Relaxed structures from a DFT study of the reaction O-AlMe(OiPr)* + O3 → O-Al(OiPr)(CH2-OOOH)* (oxidant's insertion; following O-H* + AlMe2(OiPr) → O-AlMe(OiPr)* + CH4; the grafted Al is bonded to one O and one OH of the surface) on α-cristobalite SiO2(101) with 4.9 single silanols per nm²

They can include metastable forms and reference structures, such as a clean host or a free molecule. Learned potentials proposed many of the starting structures, and made any amorphous part.

A slab (AlC4H25O68Si32), relaxed in r2SCAN+rVV10 with the first 40 atoms held:
130
Lattice="12.8567 0 0 -2.0524 12.6918 0 0 0 27.5" pbc="T T F"
H 7.08 2.814 6
H 3.353 5.987 6
H -0.375 9.16 6
H 8.755 12.333 6
H 1.73 0.184 6.474
H 10.859 3.357 6.474
H 7.132 6.53 6.474
H 3.405 9.703 6.474
O 5.86 1.102 7.332
O 2.133 4.275 7.332
O 11.262 7.448 7.332
O 7.535 10.621 7.332
Si 6.589 2.542 7.355
Si 2.862 5.715 7.355
Si -0.866 8.888 7.355
Si 8.264 12.061 7.355
Si 2.254 0.294 7.843
O 9.266 0.518 7.774
Si 11.383 3.467 7.843
O 5.539 3.691 7.774
Si 7.656 6.64 7.843
O 1.812 6.864 7.774
Si 3.929 9.813 7.843
O 10.942 10.037 7.774
O 0 2.816 7.898
O 9.129 5.989 7.898
O 5.402 9.162 7.898
O 1.675 12.335 7.898
Si 5.232 0.017 8.345
O 2.383 1.84 8.29
Si 1.505 3.19 8.345
O 11.512 5.013 8.29
Si 10.634 6.363 8.345
O 7.785 8.186 8.29
Si 6.907 9.536 8.345
O 4.058 11.358 8.29
O 7.806 2.577 8.414
O 4.078 5.75 8.414
O 0.351 8.923 8.414
O 9.48 12.096 8.414
Si 1.647 8.063 8.847
Si 9.108 1.721 8.853
O 10.407 2.677 8.864
Si 5.377 4.891 8.852
O 6.678 5.849 8.863
O 2.953 9.016 8.865
Si 10.785 11.237 8.857
O -0.776 12.199 8.861
O 5.223 0.679 9.815
O 1.531 3.847 9.813
O 10.644 7.008 9.823
O 6.914 10.164 9.836
O 5.192 4.305 10.345
O 1.422 7.459 10.326
O 8.938 1.156 10.363
O 10.638 10.657 10.358
O 0.075 2.186 11.224
O 9.177 5.363 11.244
Si 4.546 0.444 11.259
Si 0.855 3.606 11.251
Si 9.978 6.773 11.269
O 5.475 8.524 11.299
Si 6.279 9.926 11.297
O 1.753 11.701 11.252
O 3.543 1.646 11.634
O -0.177 4.808 11.57
O 8.971 7.986 11.618
O 5.264 11.144 11.65
Si 1.916 7.672 11.849
Si 9.431 1.389 11.891
Si 5.657 4.523 11.881
Si -1.738 10.885 11.894
O 7.129 3.91 12.138
O 3.382 7.023 12.055
O 10.893 0.781 12.168
O 5.784 6.092 12.238
O 2.077 9.234 12.199
O -0.274 10.282 12.189
O -1.639 12.459 12.236
O 5.759 0.486 12.342
O 9.519 2.952 12.269
Si 12.452 1.146 12.379
O 2.004 3.643 12.381
Si 8.666 4.32 12.38
O 11.138 6.779 12.394
Si 4.908 7.438 12.365
O 7.445 9.966 12.417
Si 1.293 10.64 12.41
Si -0.397 5.912 12.737
Si 5.028 12.344 12.693
O 8.37 0.597 12.841
Si 3.312 2.776 12.789
O 4.602 3.761 12.834
O 0.874 6.91 12.828
Si 8.784 9.113 12.772
O 10.04 10.125 12.83
O -0.143 1.829 13.834
O 8.867 5.008 13.845
O 5.126 8.075 13.841
O 1.694 11.243 13.827
O -0.735 5.173 14.147
H 0.773 1.796 14.155
O 2.945 2.132 14.214
H 9.773 5.006 14.185
O 8.537 8.429 14.222
O 4.623 11.692 14.174
H -0.359 4.297 14.293
H 8.552 7.468 14.273
H 4.413 8.206 14.48
H 3.604 1.554 14.705
H 5.277 11.061 14.652
H 6.909 1.972 14.813
H 6.406 9.343 14.894
Al 2.905 11.697 14.966
H 5.632 3.145 15.158
O 6.153 10.12 15.436
O 4.677 0.642 15.459
C 6.311 2.419 15.61
O 4.06 9.223 16.095
H 6.985 2.951 16.282
C 5.525 1.362 16.366
C 3.175 10.364 16.423
O 5.364 9.471 16.516
H 2.228 9.848 16.624
H 6.234 0.652 16.819
H 3.946 2.659 17.028
H 3.514 10.741 17.392
C 4.666 1.962 17.463
H 4.114 1.183 17.991
H 5.28 2.504 18.184
